Relaxed structures: FePd3Cu

Films of FePd3Cu were cut with (001), (010) or (110) faces. Each has the bulk's composition, and bare surfaces. Indices refer to the conventional cell of the ordered crystal (Cmcm). On the tetragonal axes of the simpler crystal in which Fe and Cu aren't told apart, (001) is of the type {110}, (010) is of the type {001} and (110) is of the type {112}. The in-plane lattice was held at the bulk's, and all atoms relaxed.

The (001) surface of FePd3Cu (Cmcm), 7.7 Å film, spin-polarized, relaxed in r2SCAN:
20
Lattice="9.1086 -0.0417 0 -0.8379 3.8581 0 0 0 18.806" pbc="T T F"
Pd 0.999 0.217 6.47
Pd 4.4 0.956 6.462
Pd 7.628 1.657 6.464
Cu 2.25 2.509 6.487
Fe 5.628 3.242 6.562
Fe 2.623 0.57 8.376
Cu 6.052 1.314 8.445
Pd 0.554 2.14 8.395
Pd 3.923 2.872 8.423
Pd 7.281 3.601 8.421
Pd 0.989 0.215 10.385
Pd 4.348 0.944 10.383
Pd 7.716 1.676 10.411
Cu 2.219 2.502 10.361
Fe 5.648 3.247 10.43
Fe 2.643 0.574 12.244
Cu 6.021 1.308 12.319
Pd 0.642 2.16 12.342
Pd 3.871 2.861 12.344
Pd 7.271 3.599 12.336

The (010) surface of FePd3Cu (Cmcm), 8.9 Å film, spin-polarized, relaxed in r2SCAN:
10
Lattice="3.9318 0 0 0 3.9481 0 0 0 19.95" pbc="T T F"
Pd 2.949 0 6.557
Pd 0.983 1.974 6.557
Fe 0.983 0 8.203
Cu 2.949 1.974 8.222
Pd 2.949 0 9.975
Pd 0.983 1.974 9.975
Cu 0.983 0 11.728
Fe 2.949 1.974 11.747
Pd 2.949 0 13.393
Pd 0.983 1.974 13.393

The (010) surface of FePd3Cu (Cmcm), 8.9 Å film, spin-polarized, relaxed in PBEsol:
10
Lattice="3.8707 0 0 0 3.8854 0 0 0 19.95" pbc="T T F"
Pd 2.903 0 6.525
Pd 0.968 1.943 6.524
Fe 0.968 0 8.193
Cu 2.903 1.943 8.211
Pd 2.903 0 9.975
Pd 0.968 1.943 9.975
Cu 0.968 0 11.739
Fe 2.903 1.943 11.757
Pd 2.903 0 13.426
Pd 0.968 1.943 13.425

The (110) surface of FePd3Cu (Cmcm), 7.6 Å film, spin-polarized, relaxed in r2SCAN:
20
Lattice="3.9318 0 0 0 9.1086 0 0 0 20.1645" pbc="T T F"
Pd 2.949 7.936 6.494
Fe 0.983 6.452 6.985
Pd 2.949 4.77 7.205
Cu 0.983 3.054 7.597
Pd 2.949 1.393 7.927
Pd 0.983 8.57 8.352
Cu 2.949 6.877 8.769
Pd 0.983 5.14 9.139
Fe 2.949 3.426 9.47
Pd 0.983 1.802 9.856
Pd 2.949 8.948 10.309
Fe 0.983 7.324 10.694
Pd 2.949 5.61 11.026
Cu 0.983 3.873 11.395
Pd 2.949 2.18 11.812
Pd 0.983 0.248 12.238
Cu 2.949 7.696 12.568
Pd 0.983 5.98 12.96
Fe 2.949 4.297 13.18
Pd 0.983 2.814 13.671

The (110) surface of FePd3Cu (Cmcm), 7.6 Å film, spin-polarized, relaxed in PBEsol:
20
Lattice="3.8707 0 0 0 9.1533 0 0 0 20.1645" pbc="T T F"
Pd 2.903 8.007 6.54
Fe 0.968 6.523 7.05
Pd 2.903 4.843 7.236
Cu 0.968 3.092 7.656
Pd 2.903 1.389 7.949
Pd 0.968 8.639 8.378
Cu 2.903 6.931 8.802
Pd 0.968 5.181 9.151
Fe 2.903 3.448 9.46
Pd 0.968 1.793 9.858
Pd 2.903 9.009 10.306
Fe 0.968 7.355 10.705
Pd 2.903 5.622 11.013
Cu 0.968 3.871 11.363
Pd 2.903 2.163 11.787
Pd 0.968 0.26 12.215
Cu 2.903 7.71 12.509
Pd 0.968 5.96 12.928
Fe 2.903 4.279 13.115
Pd 0.968 2.795 13.624
